Relaxed crystal structures

HoPdGe (Imm2), relaxed in r2SCAN:
{"group": "Imm2", "cell": {"a": 4.361, "b": 20.835, "c": 7.559}, "sites": [["Ho", "2a", 0, 0, 0], ["Ho", "2b", 0, 0.5, 0.0814], ["Ho", "4d", 0, 0.1672, 0.0735], ["Ho", "4d", 0, 0.3334, 0.999], ["Pd", "4d", 0, 0.1045, 0.7062], ["Pd", "4d", 0, 0.2669, 0.3657], ["Pd", "4d", 0, 0.4274, 0.7105], ["Ge", "4d", 0, 0.0647, 0.3794], ["Ge", "4d", 0, 0.2359, 0.6949], ["Ge", "4d", 0, 0.4071, 0.378]]}

AcPdGe (P-6m2), relaxed in r2SCAN:
{"group": "P-6m2", "cell": {"a": 4.408, "c": 13.322}, "sites": [["Ac", "1a", 0, 0, 0], ["Ac", "2g", 0, 0, 0.3341], ["Pd", "1d", "1/3", "2/3", 0.5], ["Pd", "2i", "2/3", "1/3", 0.1672], ["Ge", "1f", "2/3", "1/3", 0.5], ["Ge", "2h", "1/3", "2/3", 0.1658]]}

LaNiGe (P-6m2), relaxed in r2SCAN:
{"group": "P-6m2", "cell": {"a": 4.13, "c": 4.319}, "sites": [["La", "1a", 0, 0, 0], ["Ni", "1d", "1/3", "2/3", 0.5], ["Ge", "1f", "2/3", "1/3", 0.5]]}

LaPdGe (Pmmn), relaxed in r2SCAN:
{"group": "Pmmn", "origin": 1, "cell": {"a": 4.531, "b": 15.003, "c": 7.748}, "sites": [["La", "2a", 0, 0, 0.7138], ["La", "2b", 0, 0.5, 0.7047], ["La", "4e", 0, 0.2543, 0.7831], ["Pd", "4e", 0, 0.1498, 0.4181], ["Pd", "4e", 0, 0.3874, 0.0775], ["Ge", "4e", 0, 0.0932, 0.0862], ["Ge", "4e", 0, 0.3547, 0.409]]}

LaPtGe (Pmmn), relaxed in r2SCAN:
{"group": "Pmmn", "origin": 1, "cell": {"a": 4.496, "b": 15.11, "c": 7.701}, "sites": [["La", "2a", 0, 0, 0.7118], ["La", "2b", 0, 0.5, 0.7054], ["La", "4e", 0, 0.2543, 0.7865], ["Pt", "4e", 0, 0.1472, 0.4182], ["Pt", "4e", 0, 0.3872, 0.079], ["Ge", "4e", 0, 0.0935, 0.0862], ["Ge", "4e", 0, 0.352, 0.4104]]}

LaPdGe (Pnma), relaxed in r2SCAN:
{"group": "Pnma", "cell": {"a": 22.558, "b": 4.529, "c": 7.744}, "sites": [["La", "4c", -0.0028, 0.25, 0.7242], ["La", "4c", 0.3334, 0.25, 0.708], ["La", "4c", 0.6675, 0.25, 0.7117], ["Pd", "4c", 0.0702, 0.25, 0.0837], ["Pd", "4c", 0.4077, 0.25, 0.0777], ["Pd", "4c", 0.761, 0.25, 0.4184], ["Ge", "4c", 0.1043, 0.25, 0.416], ["Ge", "4c", 0.4263, 0.25, 0.407], ["Ge", "4c", 0.7289, 0.25, 0.0849]]}

LaPdGe (I41md), relaxed in r2SCAN:
{"group": "I4_1md", "cell": {"a": 4.287, "c": 15.122}, "sites": [["La", "4a", 0, 0, 0], ["Pd", "4a", 0, 0, 0.5846], ["Ge", "4a", 0, 0, 0.4188]]}

LaPdGe (I41md), relaxed in PBEsol:
{"group": "I4_1md", "cell": {"a": 4.238, "c": 14.985}, "sites": [["La", "4a", 0, 0, 0], ["Pd", "4a", 0, 0, 0.5844], ["Ge", "4a", 0, 0, 0.4187]]}

LaPdGe (Imm2), relaxed in r2SCAN:
{"group": "Imm2", "cell": {"a": 4.556, "b": 7.414, "c": 7.764}, "sites": [["La", "2a", 0, 0, 0], ["La", "2b", 0, 0.5, 0.0711], ["Pd", "4d", 0, 0.2825, 0.7035], ["Ge", "4d", 0, 0.1932, 0.3697]]}
